Relaxed structures from a DFT study of one Cr atom on free-standing pristine monolayer 1T-PtSe2

They can include metastable forms and reference structures, such as a clean host or a free molecule. Learned potentials proposed many of the starting structures, and made any amorphous part.

A slab (1 Cr, 16 Pt and 32 Se atoms, net moment 4 μB), relaxed in r2SCAN+rVV10:
49
Lattice="14.737 0 0 -7.3685 12.7626 0 0 0 17" pbc="T T F"
Se 0.937 2.67 6.445
Se 4.61 2.66 6.43
Se 8.28 2.66 6.43
Se 11.954 2.67 6.444
Se 2.764 5.857 6.43
Se 6.445 5.85 6.42
Se 10.126 5.856 6.429
Se 4.599 9.035 6.43
Se 8.291 9.035 6.429
Se 6.445 12.211 6.444
Se -0.923 5.841 6.466
Se -2.76 9.044 6.451
Se 0.914 9.044 6.452
Se -4.616 12.237 6.466
Se -0.923 12.226 6.451
Se 2.77 12.237 6.467
Pt 13.814 1.596 7.724
Pt 2.778 1.616 7.783
Pt 6.445 1.599 7.763
Pt 10.113 1.616 7.783
Pt 0.944 4.791 7.783
Pt 4.6 4.785 7.754
Pt 8.291 4.785 7.754
Pt 11.946 4.791 7.783
Pt -0.923 7.977 7.783
Pt 2.763 7.976 7.763
Pt 6.445 7.981 7.753
Pt 10.128 7.976 7.762
Pt 4.612 11.144 7.783
Pt 8.279 11.144 7.782
Pt -2.766 11.169 7.783
Pt 0.92 11.169 7.783
Se 0.917 0.534 9.136
Se 4.614 0.539 9.104
Se 8.277 0.54 9.104
Se 11.974 0.534 9.137
Se -0.923 3.721 9.137
Se 2.779 3.734 9.111
Se 6.445 3.731 9.079
Se 10.112 3.734 9.111
Se -2.777 6.92 9.104
Se 0.93 6.92 9.104
Se 4.609 6.911 9.079
Se 8.281 6.911 9.079
Se -4.608 10.092 9.104
Se -0.923 10.105 9.109
Se 2.761 10.092 9.104
Se 6.445 10.085 9.111
Cr -0.923 1.597 10.58

A slab (1 Cr, 16 Pt and 32 Se atoms, net moment 4 μB), relaxed in r2SCAN+rVV10:
49
Lattice="14.737 0 0 -7.3685 12.7626 0 0 0 17" pbc="T T F"
Se 4.645 2.684 6.415
Se 8.246 2.684 6.415
Se 6.445 5.803 6.415
Se 0.89 2.646 6.503
Se 12.001 2.646 6.503
Se -0.923 5.852 6.48
Se 2.753 5.855 6.466
Se 10.138 5.855 6.466
Se -2.764 9.041 6.48
Se 0.918 9.041 6.48
Se 4.601 9.074 6.503
Se 8.29 9.074 6.503
Se -4.634 12.214 6.503
Se -0.923 12.223 6.466
Se 2.788 12.214 6.503
Se 6.445 12.232 6.551
Pt 2.781 1.608 7.779
Pt 6.445 1.602 7.767
Pt 10.11 1.608 7.779
Pt -2.766 4.789 7.806
Pt 0.919 4.789 7.806
Pt 4.608 4.784 7.767
Pt 8.283 4.784 7.767
Pt -4.606 7.977 7.806
Pt -0.923 7.978 7.807
Pt 2.76 7.977 7.806
Pt 6.445 7.955 7.779
Pt -2.764 11.168 7.806
Pt 0.917 11.168 7.806
Pt -0.923 1.601 7.873
Pt -6.446 11.166 7.873
Pt 4.599 11.166 7.873
Se 4.615 0.548 9.108
Se 8.276 0.548 9.108
Se 2.78 3.726 9.108
Se 6.445 3.724 9.094
Se 10.11 3.726 9.108
Se -2.768 6.912 9.13
Se 0.922 6.912 9.13
Se 4.611 6.896 9.108
Se 8.28 6.896 9.108
Se -0.923 10.108 9.13
Se 0.93 0.539 9.237
Se 11.961 0.539 9.237
Se -0.923 3.748 9.156
Se -4.586 10.093 9.156
Se 2.74 10.093 9.156
Se 6.445 10.092 9.237
Cr 6.445 12.232 10.585

A slab (1 Cr, 16 Pt and 32 Se atoms), relaxed in r2SCAN+rVV10:
49
Lattice="14.737 0 0 -7.3685 12.7626 0 0 0 17" pbc="T T F"
Pt -6.217 10.873 6.741
Se 8.187 8.541 6.841
Se -4.41 12.474 7.044
Se 10.125 5.814 7.241
Se -2.813 9.076 7.225
Se 6.437 12.282 7.187
Se 8.281 2.633 7.274
Se 12.01 2.635 7.31
Se 4.552 2.67 7.341
Se 6.384 5.791 7.275
Se -0.935 5.86 7.292
Se 2.74 5.854 7.331
Se 4.589 9.042 7.259
Se 0.902 9.051 7.276
Se -0.938 12.239 7.274
Se 2.786 12.22 7.283
Se 0.912 2.682 7.36
Pt 6.428 7.946 8.541
Pt 10.067 7.983 8.501
Pt 6.429 1.595 8.617
Pt 10.138 1.583 8.61
Pt 8.271 4.768 8.582
Pt 11.955 4.791 8.606
Pt -0.964 8.007 8.585
Pt 2.743 7.999 8.617
Pt -2.817 11.198 8.563
Pt 0.913 11.179 8.597
Pt 4.646 11.157 8.594
Pt -0.896 1.605 8.689
Pt 2.731 1.625 8.694
Pt 0.893 4.818 8.662
Pt 4.575 4.793 8.667
Cr -6.476 11.461 9.061
Se 8.284 0.536 9.924
Se 11.978 0.508 9.949
Se 6.445 3.721 9.948
Se 10.114 3.721 9.92
Se 8.27 6.913 9.863
Se -2.83 6.964 9.892
Se 0.879 6.965 9.946
Se -4.629 10.091 9.929
Se -0.978 10.133 9.9
Se 2.772 10.128 9.924
Se 6.463 10.058 9.942
Se 4.594 0.523 9.954
Se -0.96 3.761 9.982
Se 2.728 3.757 10.023
Se 4.597 6.965 9.96
Se 0.907 0.788 10.259

A slab (1 Cr, 16 Pt and 32 Se atoms), relaxed in r2SCAN+rVV10:
49
Lattice="14.737 0 0 -7.3685 12.7626 0 0 0 17" pbc="T T F"
Se 11.807 2.768 6.559
Se 8.299 8.844 6.558
Se 8.272 2.656 6.667
Se -0.916 5.832 6.732
Se 2.735 5.831 6.724
Se 6.434 5.84 6.667
Se 10.132 5.851 6.676
Se 0.904 9.032 6.706
Se 4.587 9.043 6.686
Se -2.778 9.057 6.731
Se -0.953 12.219 6.724
Se 2.754 12.217 6.686
Se 6.432 12.224 6.68
Se 4.508 2.605 6.766
Se 0.957 2.579 6.907
Se -4.66 12.305 6.907
Pt 6.442 1.592 8.027
Pt 10.102 1.61 7.979
Pt 13.718 1.618 7.973
Pt 4.598 4.786 8.027
Pt 8.278 4.782 7.987
Pt 11.955 4.789 8.022
Pt 6.443 7.947 7.979
Pt -0.93 7.974 8.045
Pt 2.75 7.971 8.027
Pt 10.123 7.962 8.022
Pt 8.258 11.074 7.973
Pt 0.907 11.162 8.027
Pt 4.579 11.155 8.027
Pt 0.915 4.777 8.093
Pt -2.777 11.17 8.093
Pt 2.8 1.619 8.33
Se 8.289 0.534 9.343
Se 6.449 3.725 9.34
Se 10.108 3.719 9.321
Se 4.606 6.915 9.343
Se 8.273 6.898 9.321
Se 11.935 0.514 9.394
Se -0.962 3.681 9.362
Se -2.769 6.912 9.38
Se 0.913 6.925 9.373
Se -4.663 10.092 9.362
Se -0.917 10.094 9.374
Se 2.745 10.095 9.353
Se 6.411 10.082 9.395
Se 4.729 0.503 9.475
Se 2.798 3.847 9.474
Cr 7.18 12.656 9.52
Se 1.582 0.917 10.442

A slab (1 Cr, 16 Pt and 32 Se atoms, net moment 2 μB), relaxed in r2SCAN+rVV10:
49
Lattice="14.737 0 0 -7.3685 12.7626 0 0 0 17" pbc="T T F"
Se 4.732 2.735 6.266
Se 11.843 2.735 6.266
Se 8.288 8.893 6.266
Se 0.92 2.661 6.363
Se 8.288 2.662 6.357
Se 6.447 5.85 6.358
Se 10.129 5.849 6.358
Se -0.921 5.851 6.375
Se 2.759 5.852 6.375
Se -2.763 9.043 6.375
Se 0.919 9.041 6.374
Se 4.602 9.043 6.374
Se -4.607 12.232 6.364
Se -0.924 12.23 6.374
Se 2.762 12.23 6.374
Se 6.445 12.232 6.363
Pt 13.773 1.621 7.65
Pt 2.802 1.621 7.651
Pt 6.452 1.601 7.687
Pt 10.124 1.601 7.687
Pt 0.919 4.785 7.701
Pt 4.61 4.79 7.688
Pt 8.288 4.787 7.681
Pt 11.965 4.79 7.688
Pt -0.922 7.978 7.702
Pt 2.761 7.978 7.702
Pt 6.446 7.97 7.687
Pt 10.129 7.97 7.687
Pt 8.287 11.121 7.65
Pt -2.767 11.17 7.701
Pt 0.919 11.168 7.702
Pt 4.606 11.17 7.7
Cr 0.919 0.533 8.609
Se 8.288 0.531 9.031
Se 4.588 0.551 9.01
Se 11.988 0.551 9.009
Se -0.93 3.701 9.01
Se 2.769 3.702 9.01
Se 6.449 3.725 9.013
Se 10.126 3.725 9.013
Se -2.764 6.915 9.031
Se 0.919 6.908 9.027
Se 4.602 6.915 9.031
Se 8.288 6.911 9.012
Se -4.63 10.109 9.01
Se -0.928 10.108 9.027
Se 2.767 10.108 9.026
Se 6.468 10.11 9.01
Se 0.918 0.531 10.734

A slab (1 Cr, 16 Pt and 32 Se atoms, net moment 2 μB), relaxed in r2SCAN+rVV10:
49
Lattice="14.737 0 0 -7.3685 12.7626 0 0 0 17" pbc="T T F"
Se 0.573 2.935 6.919
Se -4.543 11.793 6.919
Se 11.907 2.664 7.242
Se -1.003 5.89 7.168
Se -2.771 8.952 7.168
Se 8.258 8.984 7.243
Se 6.52 12.275 7.203
Se 8.249 2.642 7.349
Se 10.06 5.811 7.255
Se 2.792 5.89 7.286
Se 0.931 9.048 7.253
Se 4.625 9.067 7.302
Se -0.873 12.239 7.286
Se 2.795 12.237 7.301
Se 6.41 5.826 7.35
Cr 1.476 0.854 7.648
Se 4.421 2.554 7.741
Pt -0.941 1.661 8.541
Pt 11.933 4.792 8.55
Pt 0.862 4.878 8.505
Pt -6.402 11.12 8.542
Pt -2.715 11.073 8.505
Pt 10.138 1.594 8.633
Pt 10.114 7.942 8.551
Pt -0.929 7.974 8.553
Pt 2.77 8.009 8.61
Pt 6.448 7.986 8.634
Pt 0.951 11.161 8.61
Pt 4.651 11.196 8.617
Pt 6.465 1.531 8.732
Pt 4.557 4.836 8.733
Pt 8.255 4.769 8.654
Pt 2.997 1.731 9.56
Se 12.034 0.566 9.936
Se 10.132 3.726 9.948
Se -0.94 3.779 9.857
Se -2.773 6.91 9.872
Se 0.904 6.944 9.905
Se 8.291 6.915 9.949
Se -4.567 10.063 9.858
Se -0.904 10.076 9.904
Se 2.787 10.119 9.944
Se 6.505 10.142 9.937
Se 8.351 0.485 9.992
Se 6.427 3.712 10.04
Se 4.593 6.992 9.992
Se 4.789 0.214 10.064
Se 0.877 0.509 10.081
Se 2.578 4.041 10.065

A slab (1 Cr, 16 Pt and 32 Se atoms), relaxed in r2SCAN+rVV10:
49
Lattice="14.737 0 0 -7.3685 12.7626 0 0 0 17" pbc="T T F"
Se 0.685 2.802 6.721
Se 11.921 2.645 7.028
Se -0.97 5.841 6.99
Se 4.581 2.623 7.13
Se 8.209 2.624 7.135
Se 2.77 5.838 7.07
Se 6.389 5.808 7.128
Se 10.061 5.835 7.072
Se 0.921 9.041 7.068
Se 4.599 9.038 7.097
Se -2.816 9.059 7.055
Se 8.27 9.05 7.091
Se -4.562 12.22 7.077
Se 2.759 12.216 7.097
Se 6.476 12.219 7.062
Se -0.934 12.219 7.16
Cr 2.416 1.707 7.96
Pt -0.904 1.624 8.31
Pt 0.879 4.779 8.319
Pt -0.943 7.957 8.348
Pt 10.127 1.582 8.412
Pt 8.241 4.762 8.44
Pt 11.933 4.777 8.351
Pt 2.755 7.965 8.404
Pt 6.433 7.975 8.425
Pt 10.101 7.967 8.401
Pt 0.928 11.146 8.435
Pt -6.417 11.189 8.422
Pt 4.623 11.169 8.407
Pt 6.406 1.543 8.53
Pt 4.548 4.757 8.473
Pt -2.75 11.134 8.48
Se -0.943 3.723 9.648
Se 12.033 0.556 9.7
Se 10.121 3.716 9.726
Se -2.777 6.894 9.683
Se 0.882 6.874 9.675
Se 8.271 6.901 9.746
Se -0.903 10.021 9.741
Se 2.782 10.089 9.744
Se 6.47 10.119 9.736
Se 8.326 0.51 9.778
Se 0.921 0.565 9.804
Se 6.391 3.698 9.807
Se 4.589 6.911 9.752
Se -4.617 10.083 9.759
Se 2.638 4.036 9.991
Se 4.981 0.19 10.169
Pt 3.164 1.69 10.279

A slab (1 Cr, 16 Pt and 32 Se atoms, net moment 2 μB), relaxed in r2SCAN+rVV10:
49
Lattice="14.737 0 0 -7.3685 12.7626 0 0 0 17" pbc="T T F"
Se 8.118 8.718 6.934
Se 6.416 12.252 6.919
Se -4.41 12.545 6.935
Se 10.133 5.768 7.008
Se -2.77 9.047 6.96
Se -0.847 12.275 7.008
Se 8.327 2.641 7.056
Se 12.045 2.618 7.064
Se 0.971 2.698 7.143
Se 4.635 2.684 7.096
Se -0.906 5.846 7.052
Se 6.443 5.816 7.096
Se 2.767 5.851 7.129
Se 0.935 9.034 7.052
Se 4.6 8.982 7.143
Se 2.837 12.194 7.064
Pt -6.199 11.027 7.438
Pt 10.096 7.924 8.268
Pt -0.942 7.992 8.347
Pt -2.733 11.229 8.268
Pt 6.49 1.6 8.39
Pt 10.191 1.564 8.383
Pt -2.75 4.775 8.367
Pt 4.61 4.787 8.447
Pt 8.31 4.751 8.39
Pt 0.94 11.166 8.366
Pt -0.862 1.641 8.46
Pt 2.824 1.688 8.494
Pt 0.917 4.819 8.45
Pt 6.401 7.882 8.494
Pt 2.735 7.969 8.45
Pt 4.599 11.099 8.459
Se -4.777 10.206 9.258
Cr 7.017 11.905 9.349
Se 4.666 0.522 9.714
Se 8.334 0.523 9.699
Se 6.471 3.712 9.748
Se 10.164 3.693 9.699
Se -2.787 6.934 9.651
Se 8.331 6.87 9.713
Se 0.863 6.95 9.745
Se -0.948 10.119 9.651
Se 12.059 0.486 9.798
Se -0.94 3.777 9.758
Se 2.768 3.808 9.833
Se 4.536 6.871 9.833
Se 2.709 10.097 9.758
Se 0.998 0.965 10.081
Se 6.113 9.826 10.08

A slab (1 Cr, 16 Pt and 32 Se atoms, net moment 2 μB), relaxed in r2SCAN+rVV10:
49
Lattice="14.737 0 0 -7.3685 12.7626 0 0 0 17" pbc="T T F"
Se 8.316 8.812 6.776
Se 6.459 5.739 6.852
Se 10.128 5.798 6.898
Se 4.547 2.58 7.004
Se 8.29 2.597 6.974
Se 11.994 2.627 7.018
Se -0.916 5.871 6.989
Se 2.756 5.872 6.965
Se -2.766 9.062 6.988
Se 0.921 9.064 7.006
Se 4.597 9.119 7.01
Se -0.935 12.21 7.023
Se 0.907 2.683 7.119
Se 2.823 12.193 7.091
Se -4.712 12.247 7.177
Se 6.483 12.279 7.211
Pt 8.29 4.744 8.245
Pt 4.609 4.772 8.247
Pt 6.445 7.893 8.172
Pt 10.132 7.934 8.249
Pt 6.429 1.575 8.325
Pt 10.122 1.586 8.339
Pt -2.768 4.799 8.292
Pt -0.928 7.998 8.318
Pt 2.772 7.996 8.312
Pt 8.294 10.962 8.319
Pt 0.928 4.847 8.351
Pt -2.788 11.164 8.363
Pt 0.92 11.164 8.36
Pt 2.745 1.636 8.47
Pt -0.933 1.746 8.49
Pt 4.62 11.162 8.482
Se 8.271 6.863 9.523
Se 6.437 3.724 9.601
Se 10.123 3.735 9.615
Se -2.777 6.915 9.621
Se 4.63 6.883 9.569
Se -4.608 10.004 9.644
Se 4.612 0.527 9.71
Se 8.274 0.54 9.671
Se 2.808 3.846 9.69
Se -0.947 3.897 9.723
Se 0.93 6.965 9.65
Se -0.932 10.105 9.664
Se 2.741 10.075 9.715
Se 6.506 9.856 9.765
Se 11.948 0.616 9.89
Cr 6.81 12.246 9.944
Se 0.954 1.27 10.224

A slab (1 Cr, 16 Pt and 32 Se atoms, net moment 2 μB), relaxed in r2SCAN+rVV10:
49
Lattice="14.737 0 0 -7.3685 12.7626 0 0 0 17" pbc="T T F"
Se 0.307 3.057 6.776
Cr 1.097 0.852 7.057
Se 6.371 12.251 7.11
Se -4.351 12.158 7.236
Se 11.819 2.724 7.278
Se 6.45 5.841 7.336
Se 2.779 5.853 7.289
Se 10.099 5.883 7.349
Se -0.998 5.952 7.309
Se 4.599 9.032 7.328
Se 8.312 9.007 7.284
Se 4.699 2.608 7.355
Se 8.289 2.648 7.379
Se -2.716 9.047 7.431
Se 0.923 9.033 7.398
Se 2.757 12.231 7.386
Se -0.879 12.19 7.478
Pt 13.688 1.661 8.511
Pt 0.884 4.793 8.527
Pt -6.426 11.177 8.519
Pt 4.604 4.763 8.636
Pt 11.933 4.823 8.649
Pt 6.459 7.974 8.64
Pt 2.952 1.498 8.681
Pt 10.126 1.598 8.709
Pt 8.276 4.791 8.681
Pt -4.61 7.994 8.687
Pt 2.781 7.951 8.674
Pt 4.618 11.155 8.661
Pt 6.493 1.574 8.751
Pt -0.899 7.974 8.752
Pt -2.683 11.123 8.828
Pt 0.966 11.147 8.755
Se 0.906 0.586 9.789
Se 2.702 3.639 9.82
Se -0.94 3.723 9.88
Se 6.518 10.137 9.909
Se 12.021 0.534 9.983
Se 6.435 3.732 10.013
Se 10.124 3.738 10.011
Se 0.97 6.823 9.994
Se -2.777 6.918 10.034
Se 4.625 6.891 9.976
Se 8.277 6.925 9.994
Se -4.669 10.136 9.991
Se 2.827 10.073 10.025
Se 8.341 0.503 10.103
Se -0.812 10.06 10.148
Se 4.825 0.441 10.224

A slab (16 Pt and 32 Se atoms), relaxed in r2SCAN+rVV10:
48
Lattice="14.737 0 0 -7.3685 12.7626 0 0 0 17" pbc="T T F"
Se 0.675 2.792 6.987
Se 4.843 2.792 6.988
Se -4.609 11.945 6.988
Se 8.262 2.648 7.132
Se 11.993 2.648 7.132
Se -0.91 5.825 7.132
Se 2.759 5.824 7.128
Se 6.428 5.824 7.132
Se 10.127 5.843 7.13
Se 0.91 9.03 7.134
Se 4.607 9.03 7.134
Se -2.776 9.056 7.132
Se 8.294 9.056 7.132
Se -0.942 12.234 7.129
Se 2.759 12.231 7.134
Se 6.46 12.234 7.128
Pt -0.891 1.589 8.455
Pt 6.409 1.589 8.457
Pt 10.128 1.591 8.461
Pt 0.933 4.75 8.456
Pt 4.585 4.75 8.456
Pt -2.757 4.773 8.457
Pt 8.275 4.773 8.457
Pt -4.61 7.982 8.458
Pt -0.927 7.969 8.461
Pt 2.759 7.962 8.451
Pt 6.445 7.969 8.461
Pt -6.434 11.19 8.456
Pt -2.785 11.189 8.456
Pt 0.911 11.164 8.452
Pt 4.608 11.164 8.451
Se 8.274 0.515 9.8
Se 11.982 0.515 9.799
Se -0.911 3.707 9.793
Se 6.429 3.708 9.793
Se 10.127 3.718 9.779
Se -2.769 6.905 9.779
Se 0.931 6.901 9.799
Se 4.587 6.901 9.8
Se 8.287 6.905 9.779
Se -4.61 10.113 9.793
Se -0.922 10.112 9.8
Se 2.759 10.097 9.771
Se 6.441 10.112 9.799
Se 0.718 0.411 10.011
Se 4.8 0.41 10.013
Pt 2.76 1.588 9.958
Se 2.759 3.945 10.012
